Relaxed surfaces of LiCu7Ni4 (P4mm)

Miller indices refer to the conventional cell with roughly a = 3.5 Å, c = 10.6 Å. A slab's termination, or an adsorbate's site, needn't be the most stable one. Unless it was free, the lattice is the bulk crystal's, which may come from another functional.

A (001) slab with O added as an adsorbate (28 Cu, 4 Li, 16 Ni and 1 O atoms, net moment 10.8 μB), relaxed in r2SCAN with the first 24 atoms held:
49
Lattice="7.0753 0 0 0 7.0753 0 0 0 22.9886" pbc="T T F"
Cu 1.769 0 5.86
Cu 5.306 0 5.86
Cu 0 1.769 5.86
Cu 3.538 1.769 5.86
Cu 1.769 3.538 5.86
Cu 5.306 3.538 5.86
Cu 0 5.306 5.86
Cu 3.538 5.306 5.86
Cu 0 0 7.616
Cu 3.538 0 7.616
Cu 1.769 1.769 7.617
Cu 5.306 1.769 7.617
Cu 0 3.538 7.616
Cu 3.538 3.538 7.616
Cu 1.769 5.306 7.617
Cu 5.306 5.306 7.617
Ni 1.769 0 9.408
Ni 5.306 0 9.408
Ni 0 1.769 9.408
Ni 3.538 1.769 9.408
Ni 1.769 3.538 9.408
Ni 5.306 3.538 9.408
Ni 0 5.306 9.408
Ni 3.538 5.306 9.408
Ni 0 3.551 11.045
Ni 0 7.062 11.045
Ni 3.538 0.003 11.073
Ni 1.807 1.769 11.063
Ni 5.268 1.769 11.063
Ni 3.538 3.535 11.073
Ni 1.784 5.306 11.068
Ni 5.291 5.306 11.068
Cu 0 1.769 12.7
Cu 1.772 0.017 12.845
Cu 5.303 0.017 12.845
Cu 1.772 3.521 12.845
Cu 5.303 3.521 12.845
Cu 0 5.306 12.796
Cu 3.538 5.306 12.897
Cu 3.538 1.769 13.007
Cu 1.657 5.306 14.471
Cu 5.418 5.306 14.471
Cu 1.554 1.769 14.553
Cu 5.522 1.769 14.553
Li 3.538 0.015 14.925
Li 3.538 3.522 14.925
Li 0 3.563 15.613
Li 0 7.05 15.613
O 0 1.769 15.663

A (001) slab with O2H added as an adsorbate (28 Cu, 1 H, 4 Li, 16 Ni and 2 O atoms, net moment 10.7 μB), relaxed in r2SCAN with the first 24 atoms held:
51
Lattice="7.0753 0 0 0 7.0753 0 0 0 22.9886" pbc="T T F"
Cu 1.769 0 5.86
Cu 5.306 0 5.86
Cu 0 1.769 5.86
Cu 3.538 1.769 5.86
Cu 1.769 3.538 5.86
Cu 5.306 3.538 5.86
Cu 0 5.306 5.86
Cu 3.538 5.306 5.86
Cu 0 0 7.616
Cu 3.538 0 7.616
Cu 1.769 1.769 7.617
Cu 5.306 1.769 7.617
Cu 0 3.538 7.616
Cu 3.538 3.538 7.616
Cu 1.769 5.306 7.617
Cu 5.306 5.306 7.617
Ni 1.769 0 9.408
Ni 5.306 0 9.408
Ni 0 1.769 9.408
Ni 3.538 1.769 9.408
Ni 1.769 3.538 9.408
Ni 5.306 3.538 9.408
Ni 0 5.306 9.408
Ni 3.538 5.306 9.408
Ni 0 0.005 11.056
Ni 1.764 1.769 11.051
Ni 5.3 1.766 11.066
Ni 0.002 3.532 11.056
Ni 3.538 3.543 11.066
Ni 1.784 5.308 11.063
Ni 5.294 5.31 11.061
Ni 3.541 7.069 11.068
Cu 1.764 0.015 12.849
Cu 0.01 1.767 12.846
Cu 3.503 1.768 12.837
Cu 5.315 3.541 12.838
Cu 0.007 5.306 12.787
Cu 1.765 3.53 12.851
Cu 3.54 5.303 12.898
Cu 5.322 7.071 12.864
Cu 5.255 1.799 14.439
Cu 1.82 1.758 14.547
Cu 1.651 5.323 14.468
Cu 5.448 5.276 14.488
Li 3.581 6.994 14.952
Li 3.531 3.619 15.05
Li 7.072 0.12 15.395
Li 0.03 3.434 15.455
O 1.195 2.219 16.285
O 0.382 1.123 16.998
H 1.01 0.888 17.69

A (001) slab (28 Cu, 4 Li and 16 Ni atoms, net moment 10.5 μB), relaxed in r2SCAN with the first 24 atoms held:
48
Lattice="7.0753 0 0 0 7.0753 0 0 0 22.9886" pbc="T T F"
Cu 1.769 0 5.86
Cu 5.306 0 5.86
Cu 0 1.769 5.86
Cu 3.538 1.769 5.86
Cu 1.769 3.538 5.86
Cu 5.306 3.538 5.86
Cu 0 5.306 5.86
Cu 3.538 5.306 5.86
Cu 0 0 7.616
Cu 3.538 0 7.616
Cu 1.769 1.769 7.617
Cu 5.306 1.769 7.617
Cu 0 3.538 7.616
Cu 3.538 3.538 7.616
Cu 1.769 5.306 7.617
Cu 5.306 5.306 7.617
Ni 1.769 0 9.408
Ni 5.306 0 9.408
Ni 0 1.769 9.408
Ni 3.538 1.769 9.408
Ni 1.769 3.538 9.408
Ni 5.306 3.538 9.408
Ni 0 5.306 9.408
Ni 3.538 5.306 9.408
Ni 0 0 11.065
Ni 3.538 0 11.064
Ni 1.769 1.769 11.056
Ni 5.306 1.769 11.056
Ni 0 3.538 11.065
Ni 3.538 3.538 11.065
Ni 1.769 5.306 11.056
Ni 5.306 5.306 11.056
Cu 1.769 0 12.843
Cu 5.307 0 12.843
Cu 0 1.769 12.843
Cu 3.538 1.769 12.843
Cu 1.769 3.538 12.843
Cu 5.306 3.538 12.843
Cu 0 5.306 12.844
Cu 3.538 5.307 12.843
Cu 1.769 1.768 14.476
Cu 5.306 1.768 14.476
Cu 1.769 5.307 14.476
Cu 5.306 5.307 14.476
Li 0 0 15.039
Li 3.538 0 15.043
Li 0 3.537 15.04
Li 3.538 3.538 15.04
